Relaxed structures from a DFT study of the aqueous cleavage of the Si-O bond of Si(CH3)(OH)2-OSiH3 (a cluster model of a low-k organosilicate) by HF with H3PO4; 3 further explicit waters, its parts already together

They can include metastable forms and fragments. Learned potentials proposed many of the starting structures.

The reactants' complex (1 C, 1 F, 18 H, 10 O, 1 P and 2 Si atoms, singlet), relaxed in B3LYP-D4 in a continuum of water:
33
pbc="F F F"
C 0.405 2.992 1.54
Si 0.331 1.187 1.211
O 1.471 0.724 0.094
O -1.181 0.82 0.664
O 0.634 0.263 2.519
Si 1.704 -0.604 3.419
F 1.669 2.098 -2.155
O -1.893 1.265 -1.859
P -1.174 0.301 -2.892
O -2.199 0.235 -4.108
O -0.968 -1.065 -2.28
O 0.06 0.955 -3.472
O 0.238 -3.229 0.672
O -1.956 -1.694 0.19
O 1.204 -1.609 -1.05
H 1.408 3.282 1.891
H -0.331 3.276 2.309
H 0.181 3.56 0.623
H 1.602 1.296 -0.704
H -1.485 -0.129 0.643
H 1.563 -0.204 4.838
H 1.393 -2.048 3.281
H 3.09 -0.352 2.956
H 0.949 1.597 -2.74
H -1.617 1.15 -0.902
H -3.027 -0.237 -3.914
H 0.359 -1.416 -1.608
H 0.585 -3.128 1.573
H -0.651 -2.796 0.675
H -1.767 -1.547 -0.77
H -2.897 -1.915 0.256
H 0.909 -2.289 -0.33
H 1.39 -0.737 -0.569

The products' complex (1 C, 1 F, 18 H, 10 O, 1 P and 2 Si atoms, singlet), relaxed in B3LYP-D4 in a continuum of water:
33
pbc="F F F"
C 3.298 -0.584 0.978
Si 2.311 0.02 -0.442
O 1.346 1.263 0.01
O 1.466 -1.167 -1.193
O -1.133 1.785 -1.061
Si -1.427 2.678 -2.441
F 3.336 0.586 -1.569
O -0.606 -1.242 1.536
P -1.744 -1.449 0.474
O -1.736 -2.987 0.217
O -3.066 -0.908 0.87
O -1.23 -0.844 -0.908
O -0.069 1.171 2.359
O 0.679 -3.776 -0.318
O -2.484 1.907 1.158
H 2.631 -0.975 1.761
H 3.974 -1.393 0.66
H 3.905 0.229 1.408
H 0.512 1.487 -0.472
H 0.486 -1.07 -1.242
H -1.229 4.12 -2.164
H -2.813 2.448 -2.914
H -0.452 2.203 -3.446
H -1.268 0.156 -1
H -0.446 -0.31 1.897
H -0.814 -3.366 -0.009
H 0.603 1.356 1.663
H 0.378 1.268 3.215
H -1.718 1.791 1.761
H 1.129 -2.958 -0.621
H 0.748 -4.396 -1.062
H -1.685 1.945 -0.222
H -2.881 1.011 1.118

An intermediate (1 C, 1 F, 18 H, 10 O, 1 P and 2 Si atoms, singlet), relaxed in B3LYP-D4 in a continuum of water:
33
pbc="F F F"
C 1.033 -2.128 0.211
Si -0.654 -1.539 0.758
O -0.98 0.142 0.827
O -1.845 -2.602 1.262
O -1.347 -1.531 -0.894
Si -2.897 -1.815 -1.384
F -0.085 -1.388 2.462
O 1.892 1.164 -1.456
P 0.536 1.113 -2.072
O 0.542 2.041 -3.348
O 0.115 -0.308 -2.562
O -0.607 1.657 -1.148
O 2.215 1.941 0.964
O 0.133 3.46 0.995
O 2.07 0.161 2.79
H 0.991 -2.693 -0.731
H 1.69 -1.258 0.05
H 1.506 -2.755 0.982
H -0.708 0.575 1.65
H -1.832 -2.795 2.21
H -3.008 -1.303 -2.773
H -3.216 -3.264 -1.391
H -3.885 -1.106 -0.534
H 2.856 -0.407 2.794
H 2.124 1.564 0.018
H -0.815 1.049 -0.328
H -0.478 -0.854 -1.908
H 2.136 1.187 1.663
H 1.423 2.578 1.069
H 0.318 4.402 0.853
H -0.253 3.139 0.156
H -0.27 2.028 -3.886
H 1.301 -0.452 2.703

An intermediate (1 C, 1 F, 18 H, 10 O, 1 P and 2 Si atoms, singlet), relaxed in B3LYP-D4 in a continuum of water:
33
pbc="F F F"
C 1.99 1.755 0.883
Si 1.751 1.118 -0.843
O 1.509 2.138 -2.134
O 1.307 -0.512 -1.014
O -0.219 1.419 -0.621
Si -1.262 2.121 -1.75
F 3.371 0.797 -1.226
O -2.78 -1.239 -0.006
P -2.034 -2.244 -0.963
O -1.189 -3.229 -0.071
O -3.013 -2.975 -1.793
O -1.031 -1.419 -1.854
O 0.104 -0.672 3.267
O 0.889 -2.204 1.143
O -1.454 0.485 1.462
H 3.04 1.685 1.201
H 1.673 2.808 0.943
H 1.37 1.187 1.594
H 2.266 2.25 -2.727
H 2.007 -1.057 -1.408
H -1.003 3.572 -1.848
H -2.617 1.894 -1.197
H -1.132 1.461 -3.061
H -0.174 -1.074 -1.462
H -2.235 -0.62 0.572
H -0.394 -2.849 0.427
H 0.464 -1.317 2.612
H -0.906 0.093 2.204
H -0.381 -1.207 3.914
H 1.143 -1.542 0.457
H 1.637 -2.819 1.207
H -0.647 1.062 0.223
H -2.05 1.135 1.867
